Relaxed structures: amorphous Si61Ta39 oxynitride with 34% N

A learned potential made each cell by melting and quenching, and set its density. DFT then relaxed only the atoms.

A cell of the glass (N17O34Si16Ta11), relaxed in r2SCAN:
78
Lattice="10.3838 0 0 0 10.3838 0 0 0 10.3838" pbc="T T T"
O 9.998 5.482 0.094
O 4.334 3.386 0.506
O 3.348 1.128 0.601
O 6.07 1.305 0.589
Ta 8.418 2.064 0.935
Si 2.881 2.686 0.92
O 3.234 8.905 0.883
N 7.688 6.431 1.119
Ta 4.733 10.148 1.132
Si 7.618 8.154 1.198
N 7.633 3.857 1.252
O 6.181 8.871 1.56
O 9.974 2.498 1.768
O 8.706 8.799 2.308
O 7.988 1.046 2.535
N 2.234 2.729 2.479
Ta 7.79 5.146 2.773
O 4.528 0.192 2.96
O 9.426 4.572 3.226
Ta 0.659 3.087 3.293
Ta 8.897 10.233 3.603
N 0.191 0.728 3.711
O 1.441 4.859 3.818
O 7.175 6.845 3.785
O 6.757 4.3 4.153
O 2.56 9.506 4.258
Si 4.149 9.966 4.428
O 5.202 8.706 4.526
O 4.219 4.381 4.618
Si 1.164 10.144 4.76
O 0.015 8.968 5.146
O 7.975 0.076 5.284
O 0.853 3.019 5.341
Ta 2.49 4.518 5.316
Si 5.678 4.524 5.336
Ta 6.525 7.614 5.294
N 4.356 0.502 5.817
N 5.623 6.115 6.042
O 1.492 0.579 6.103
O 8.29 7.723 6.1
N 2.57 6.041 6.443
Si 1.474 2.112 6.586
N 5.842 3.401 6.615
Si 9.689 8.403 6.556
N 2.878 3.03 6.697
Si 7.902 0.261 6.944
O 4.331 8.393 7.096
O 0.271 7.354 7.307
N 8.141 1.946 7.458
Si 4.336 3.218 7.54
N 6.555 9.769 7.534
Ta 4.527 0.007 7.558
N 9.269 9.719 7.597
Si 7.138 3.368 7.741
Si 1.503 6.354 7.728
Ta 4.374 6.619 7.697
O 0.536 2.066 7.901
O 7.858 4.821 8.097
O 4.319 4.716 8.238
O 0.899 4.96 8.322
N 4.645 1.847 8.536
O 2.737 9.989 8.473
Si 9.463 1.973 8.6
N 2.591 7.104 8.847
O 5.929 7.19 8.762
Si 6.474 8.749 8.955
O 6.605 3.274 9.368
Si 9.27 9.589 9.35
N 9.402 3.317 9.638
O 5.183 9.52 9.613
Si 0.469 4.267 9.738
Ta 2.189 8.768 9.705
N 9.135 0.829 9.84
N 7.915 8.692 9.92
O 0.306 8.948 9.879
Si 5.313 2.407 10.011
Ta 8.129 5.003 10.095
O 1.742 3.472 10.361

A cell of the glass (N19O35Si18Ta11), relaxed in r2SCAN:
83
Lattice="10.6069 0 0 0 10.6069 0 0 0 10.6069" pbc="T T T"
O 8.142 0.579 0.001
Ta 2.031 1.347 0.41
O 0.152 6.875 0.459
O 6.64 8.998 0.52
N 2.422 3.125 0.614
O 10.125 4.091 0.731
Ta 5.475 7.461 0.676
N 0.084 1.34 0.813
N 2.02 9.137 0.814
N 4.001 5.505 0.947
Si 7.338 10.334 1.124
Si 4.921 1.544 1.215
O 6.91 6.437 1.29
N 3.567 0.563 1.525
O 6.237 0.746 1.722
O 5.028 3.011 1.925
Si 3.15 9.575 2.028
N 4.552 8.369 2.18
Ta 10.461 2.671 2.333
Si 4.363 4.478 2.262
O 8.328 9.896 2.344
Ta 7.269 5.881 3.114
N 8.944 1.859 3.228
O 5.419 5.307 3.153
N 1.203 1.714 3.373
O 0.218 4.259 3.4
O 9.03 6.542 3.44
O 3.295 4.041 3.517
Si 8.804 0.168 3.635
N 2.437 9.604 3.626
O 7.738 4.166 3.674
N 1.291 6.961 3.772
Si 5.098 8.104 3.871
O 10.203 10.183 4.233
Ta 10.582 5.865 4.306
N 6.576 7.241 4.389
Si 2.316 8.073 4.429
O 5.373 9.583 4.472
Ta 1.289 0.359 4.593
O 3.815 7.428 4.578
Ta 7.556 2.481 4.683
N 7.63 0.355 4.852
O 5.632 3.104 5.068
Ta 3.828 3.388 5.157
O 3.334 1.523 5.389
Si 6.428 10.044 5.644
O 1.816 8.582 5.934
Si 7.066 7.213 6.056
N 8.496 2.973 6.154
O 0.178 5.663 6.226
O 8.593 6.764 6.347
O 5.689 0.607 6.463
O 0.899 0.827 6.515
O 3.148 4.513 6.515
Si 4.148 0.881 6.716
N 6.535 8.697 6.766
O 6.135 6.306 7.08
O 3.386 10.212 7.238
O 3.913 7.69 7.269
Si 2.708 8.744 7.277
Si 9.723 6.12 7.389
O 4.23 2.145 7.671
O 1.46 3.069 7.693
Si 5.44 7.639 7.744
Si 0.823 1.589 7.952
Ta 8.486 3.04 8.055
Si 2.581 4.195 8.071
N 9.314 4.8 8.444
N 6.747 2.982 8.648
O 10.286 7.05 8.586
O 1.895 8.552 8.613
N 9.836 1.635 8.692
Si 5.113 2.793 8.939
O 1.794 0.97 9.147
N 3.982 4.082 9.08
N 1.78 5.117 9.365
O 5.334 7.562 9.376
O 10.145 9.757 9.933
Ta 10.531 5.321 9.991
Si 9.697 0.712 10.164
O 4.904 1.761 10.201
Ta 0.837 8.443 10.175
Si 3.082 4.55 10.473

A cell of the glass (N17O34Si16Ta11), relaxed in r2SCAN:
78
Lattice="10.3838 0 0 0 10.3838 0 0 0 10.3838" pbc="T T T"
O 6.076 7.179 0.005
O 9.859 9.464 0.284
N 2.519 4.872 0.664
Si 0.113 0.55 0.778
Si 7.87 2.169 0.82
Ta 7.204 5.729 0.824
O 3.331 8.561 0.958
Si 1.109 5.59 1.329
O 6.535 1.367 1.38
O 7.988 3.708 1.423
O 1.512 0.134 1.549
N 9.379 1.634 1.581
O 8.356 6.956 1.665
Ta 4.198 4.515 1.804
O 4.389 2.691 2.143
O 0.08 4.624 2.081
Si 2.805 9.664 2.091
O 4.151 0.171 2.242
O 1.429 6.911 2.191
N 6.016 5.384 2.318
Si 5.258 1.351 2.389
N 7.907 9.498 2.946
Ta 9.469 3.229 2.999
Si 8.4 7.916 3.098
N 3.407 5.095 3.308
Si 1.147 7.635 3.6
O 9.962 8.003 3.571
N 2.359 8.914 3.605
O 0.885 2.88 3.792
O 8.19 4.496 3.801
O 5.925 1.298 3.851
Si 6.836 5.449 3.871
O 7.48 6.956 4.076
Ta 7.629 0.467 4.177
N 8.904 2.06 4.623
O 2.29 0.838 4.93
Si 3.835 4.798 4.883
O 1.308 6.697 4.905
Si 1.796 2.394 5.047
N 5.607 5.127 5.041
Si 2.824 9.687 5.096
O 3.098 3.365 5.294
O 4.406 9.852 5.542
N 7.306 9.862 5.709
N 3.547 6.003 6.147
Si 9.398 2.519 6.198
Si 2.064 6.885 6.333
Si 5.249 6.059 6.443
N 2.272 8.663 6.425
N 0.743 2.415 6.458
O 5.928 7.513 6.65
Ta 5.844 9.397 6.724
O 9.093 4.12 6.787
O 8.805 1.473 7.305
O 6.393 2.564 7.443
N 1.147 6.138 7.603
O 5.684 5.213 7.741
O 2.476 0.646 7.861
Si 2.698 9.414 7.915
Si 7.379 1.435 8.124
Ta 9.662 5.307 8.177
O 6.658 10.378 8.216
Ta 1.423 2.171 8.291
O 9.245 7.386 8.305
O 2.845 3.41 8.532
N 4.289 9.086 8.459
Ta 6.589 3.956 8.826
O 0.414 3.908 8.902
O 1.619 8.814 8.997
Ta 2.174 5.144 9.096
O 3.568 6.457 9.119
N 8.063 5.151 9.349
N 7.635 2.268 9.562
Ta 0.042 7.99 9.568
O 0.58 1.302 9.759
Ta 4.406 7.91 9.924
N 0.505 6.221 10.188
O 5.609 4.357 10.369

A cell of the glass (N18O34Si18Ta10), relaxed in r2SCAN:
80
Lattice="10.4814 0 0 0 10.4814 0 0 0 10.4814" pbc="T T T"
N 9.301 4.919 0.126
O 6.776 5.736 0.193
O 2.841 7.359 0.165
N 4.039 10.195 0.275
O 10.168 9.13 0.521
Si 7.725 4.428 0.576
Si 0.205 4.037 0.709
Ta 4.581 8.368 0.663
N 1.434 5.33 0.871
O 6.7 8.208 1.068
O 6.026 1.369 1.175
Si 4.674 0.587 1.654
O 10.445 3.048 1.922
Si 9.967 9.704 2.02
O 7.843 3.913 2.123
O 8.747 0.363 2.251
Ta 2.355 6.303 2.271
N 4.24 7.072 2.266
O 5.286 9.673 2.325
N 3.562 1.401 2.515
N 0.823 10.451 2.731
N 9.091 8.477 2.895
Ta 7.23 9.272 2.928
O 0.999 7.225 3.201
O 6.29 5.375 3.386
Ta 10.046 1.63 3.531
O 2.644 4.948 3.503
Si 5.351 6.677 3.526
Ta 2.373 0.693 3.714
O 6.475 7.81 3.801
Ta 7.955 4.615 3.945
Si 9.978 7.448 3.898
O 9.192 6.009 3.985
O 1.341 2.148 4.193
O 9.312 3.233 4.541
O 6.983 10.174 4.531
Si 3.581 4.934 4.847
O 4.433 6.321 4.811
O 4.483 3.599 4.885
N 9.66 0.607 5.025
O 3.559 0.009 5.128
O 10.146 8.05 5.386
O 7.496 4.273 5.758
Si 6.528 10.292 6.115
O 2.763 5.103 6.231
Ta 10.168 9.767 6.31
N 5.877 1.315 6.359
N 1.411 10.263 6.473
Ta 4.857 2.802 6.598
O 5.763 8.916 6.642
Si 2.993 0.287 6.652
Ta 9.167 3.515 6.738
N 3.157 2.026 7.013
O 0.615 3.312 7.032
O 7.922 10.147 6.971
O 3.916 7.153 7.512
O 4.883 4.521 7.633
Si 3.62 5.562 7.579
N 8.738 2.072 7.72
O 9.172 5.094 7.891
Si 4.772 8.505 7.877
N 3.791 9.949 8.013
Si 8.517 0.484 8.306
Ta 1.902 3.151 8.376
N 9.806 9.819 8.442
N 2.537 5.09 8.821
O 5.128 1.665 9.22
Si 9.439 5.983 9.234
Si 3.817 0.613 9.302
N 0.402 7.015 9.279
O 2.529 1.584 9.418
N 8.466 7.424 9.442
N 5.507 7.976 9.417
Si 9.884 8.5 9.522
O 7.51 0.582 9.59
O 0.716 3.295 9.809
Si 1.818 6.245 9.896
Si 6.485 1.733 10.143
O 7.122 3.205 10.162
Si 6.959 7.3 10.172

A cell of the glass (N17O34Si16Ta11), relaxed in r2SCAN:
78
Lattice="10.3838 0 0 0 10.3838 0 0 0 10.3838" pbc="T T T"
O 8.557 3.527 0.128
O 9.552 0.747 0.277
Si 9.938 9.508 0.35
Si 5.482 0.805 0.44
O 8.56 8.614 0.427
O 2.042 1.479 0.73
Ta 10.245 4.859 0.68
Si 7.875 7.191 0.801
O 6.136 4.036 1.094
Ta 2.609 6.105 1.324
N 4.469 1.88 1.421
O 8.952 6.11 1.416
N 2.444 7.888 1.432
O 0.287 9.387 1.825
N 6.396 0.448 1.896
O 6.712 7.645 1.887
Si 2.914 1.574 2.083
N 1.151 4.877 2.103
Ta 6.1 2.615 2.356
Si 1.73 9.005 2.486
N 2.651 0.062 2.855
O 3.735 5.824 2.9
Ta 6.149 9.135 2.938
O 7.945 2.697 2.976
O 2.489 2.794 3.126
Si 1.449 3.997 3.59
O 0.01 3.275 3.858
N 4.463 8.621 3.893
O 5.392 3.148 4.005
N 1.732 8.178 4.084
Si 8.896 2.89 4.266
Si 3.528 10.026 4.281
N 7.363 9.324 4.356
Ta 3.247 6.724 4.462
O 4.718 0.763 4.556
N 1.903 5.055 4.903
O 8.95 1.468 5.061
Si 5.119 2.158 5.29
O 8.261 3.985 5.273
Si 1.26 8.914 5.549
Ta 8.429 10.152 5.603
N 2.338 10.286 5.63
O 10.076 9.303 5.656
N 4.523 6.5 5.86
O 6.423 2.047 6.204
O 3.918 2.592 6.254
Si 1.355 4.584 6.545
O 1.433 2.914 6.587
Si 8.48 4.749 6.683
O 7.538 6.095 6.682
O 1.455 7.869 6.776
Ta 2.617 1.365 6.934
O 10.086 4.968 6.851
Ta 5.737 6.519 7.265
O 7.578 10.319 7.289
O 4.111 0.24 7.718
N 2.226 5.37 7.792
Ta 7.254 1.73 7.948
O 7.71 3.861 7.907
O 5.53 8.269 8.028
O 9.083 1.815 8.427
N 5.171 4.977 8.358
O 1.719 1.18 8.587
Si 4.434 9.332 8.641
Si 3.474 4.765 8.743
Ta 1.512 7.531 8.678
O 3.159 8.355 8.88
O 3.196 3.195 9.235
N 0.436 8.785 9.446
N 6.317 1.712 9.559
Si 1.913 2.32 9.749
Ta 6.742 4.496 9.698
Si 9.491 2.22 9.947
N 7.27 6.217 9.887
N 0.5 3.203 10.021
O 3.529 5.658 10.143
O 0.883 6.093 10.138
O 4.882 9.853 10.125

A cell of the glass (N17O34Si16Ta11), relaxed in r2SCAN:
78
Lattice="10.3838 0 0 0 10.3838 0 0 0 10.3838" pbc="T T T"
N 8.197 2.14 0.023
O 9.948 4.794 0.095
Si 9.694 3.098 0.243
Si 4.128 7.565 0.553
N 2.576 6.832 0.917
Si 6.902 2.793 1.025
O 1.758 0.221 1.068
O 7.494 7.29 1.104
O 3.548 4.245 1.583
N 9.375 9.631 1.734
N 10.114 2.502 1.863
O 6.149 1.739 2.04
O 7.787 3.774 2.028
O 4.6 8.047 2.057
Ta 0.244 0.558 2.197
Ta 2.994 5.759 2.642
Ta 8.332 8.329 2.624
O 9.511 6.743 2.917
N 6.704 9.621 2.87
Si 8.922 3.095 3.032
O 1.275 5.192 3.074
Si 6.728 0.877 3.3
Si 5.459 8.588 3.372
O 4.591 5.243 3.747
N 8.197 1.723 3.821
Si 10.295 5.711 3.877
O 6.355 7.319 3.896
O 0.571 0.141 3.951
O 2.831 7.166 3.956
N 9.431 4.242 4.213
O 8.972 8.858 4.396
N 4.405 9.185 4.679
N 6.087 0.973 4.966
Ta 5.745 5.798 5.129
O 0.353 6.403 5.297
Si 3.426 7.872 5.274
Si 7.575 1.7 5.482
O 7.688 5.734 5.593
Ta 9.904 9.936 5.618
Si 4.853 0.085 5.766
Si 8.616 4.397 5.762
O 3.549 1.032 6.042
O 4.541 6.935 6.029
O 8.49 0.555 6.246
N 7.609 3.158 6.254
O 2.177 8.05 6.304
O 0.91 0.667 6.429
O 5.502 4.431 6.36
Si 0.771 7.207 6.668
Si 2.259 1.322 6.946
O 9.818 4.316 6.902
O 2.04 2.947 7.043
N 10.066 8.522 6.999
O 5.16 9.911 7.314
Ta 6.275 3.606 7.982
N 0.933 6.138 8.008
Ta 0.895 4.006 8.059
O 6.846 1.768 8.174
O 4.406 3.817 8.384
O 2.483 0.724 8.478
O 6.324 8.004 8.627
O 7.27 5.093 8.673
Si 9.712 8.782 8.685
Si 5.455 9.367 8.826
O 8.914 10.227 8.907
O 8.857 7.501 9.226
Si 7.689 0.899 9.292
O 0.187 2.683 9.282
N 0.872 8.604 9.487
N 2.135 4.644 9.624
Ta 7.131 6.723 9.733
O 6.416 10.323 9.744
N 4.038 8.915 9.806
Ta 2.259 9.811 9.798
Ta 1.081 6.128 9.995
Ta 4.253 4.539 10.204
N 5.843 3.504 10.342
N 5.122 6.322 10.303
